Relaxed structures: P4/nmm ZrSiSe(001) on P4/mmm TlAlF4(001)

2 cells of ZrSiSe(001) on 2 of TlAlF4(001), with [1-10] along [110]; the film is strained by +0.4% and +0.4% in the plane and −0.4% along its normal. The learned potential PET-MAD placed the film on the substrate, for up to three pairs of terminations. DFT then relaxed up to 6 Å on each side of the interface, with the rest of the substrate held and the rest of the film rigid, and the same atoms of each slab alone.

The interface (6 Al, 24 F, 8 Se, 8 Si, 6 Tl and 8 Zr atoms), relaxed in r2SCAN+rVV10:
60
Lattice="3.623 3.623 0 -3.623 3.623 0 0 0 50.4" pbc="T T F"
Tl -3.619 3.625 7.342
F 1.804 1.823 8.231
F 1.816 5.413 8.232
F 0.002 1.495 10.005
Al -1.81 1.812 9.996
F -1.52 3.623 9.995
F 1.514 3.623 10.03
Al -1.81 5.435 9.996
F 0.002 5.756 9.987
F -1.814 1.827 11.763
F -1.799 5.423 11.762
Tl 0 0 13.132
Tl 0 3.623 13.132
F -1.812 1.812 14.492
F 1.811 1.812 14.492
Al -1.812 1.812 16.264
F 0 1.812 16.264
Al 1.811 1.812 16.264
F -1.812 3.623 16.264
F 1.812 3.623 16.264
F 0 5.434 16.264
F -1.812 1.812 18.036
F 1.811 1.812 18.036
Tl 0 0 19.395
Tl 0 3.623 19.395
F 1.845 1.888 20.769
F 1.782 5.357 20.769
F -2.117 3.627 22.414
Al 1.798 1.815 22.533
F -0.013 2.138 22.492
Al 1.8 5.441 22.532
F 2.084 3.628 22.601
F -0.013 5.117 22.566
F -1.806 1.902 24.29
F -1.867 5.361 24.291
Tl 0.012 3.64 25.124
Se -1.759 1.847 27.942
Se -1.759 5.471 27.941
Zr -3.57 3.659 29.066
Zr 0.053 3.659 29.078
Si 0.053 1.847 31.219
Si -1.76 3.659 31.219
Si 1.865 3.659 31.219
Si 0.053 5.471 31.219
Zr -1.759 1.848 33.385
Zr -1.759 5.471 33.385
Se -3.571 3.659 34.412
Se 0.052 3.659 34.412
Se -1.76 1.848 36.558
Se -1.76 5.471 36.558
Zr -3.571 3.659 37.584
Zr 0.052 3.659 37.584
Si 0.05 1.847 39.733
Si -1.762 3.659 39.735
Si 1.861 3.659 39.735
Si 0.05 5.47 39.733
Zr -1.759 1.848 41.877
Zr -1.759 5.471 41.877
Se -3.57 3.659 42.999
Se 0.053 3.659 42.999

The strained slab of P4/nmm ZrSiSe(001) alone (8 Se, 8 Si and 8 Zr atoms), relaxed in r2SCAN+rVV10:
24
Lattice="3.623 3.623 0 -3.623 3.623 0 0 0 28.8" pbc="T T F"
Se -1.76 1.848 6.883
Se -1.761 5.471 6.883
Zr -3.573 3.66 8.008
Zr 0.05 3.66 8.008
Si 0.049 1.848 10.152
Si -1.764 3.658 10.153
Si 1.86 3.658 10.153
Si 0.049 5.471 10.152
Zr -1.76 1.847 12.303
Zr -1.76 5.47 12.303
Se -3.572 3.659 13.33
Se 0.051 3.659 13.33
Se -1.761 1.848 15.476
Se -1.761 5.471 15.476
Zr -3.572 3.659 16.502
Zr 0.051 3.659 16.502
Si 0.048 1.846 18.651
Si -1.763 3.659 18.653
Si 1.86 3.659 18.653
Si 0.048 5.469 18.651
Zr -1.761 1.847 20.795
Zr -1.761 5.47 20.795
Se -3.571 3.659 21.917
Se 0.052 3.659 21.917
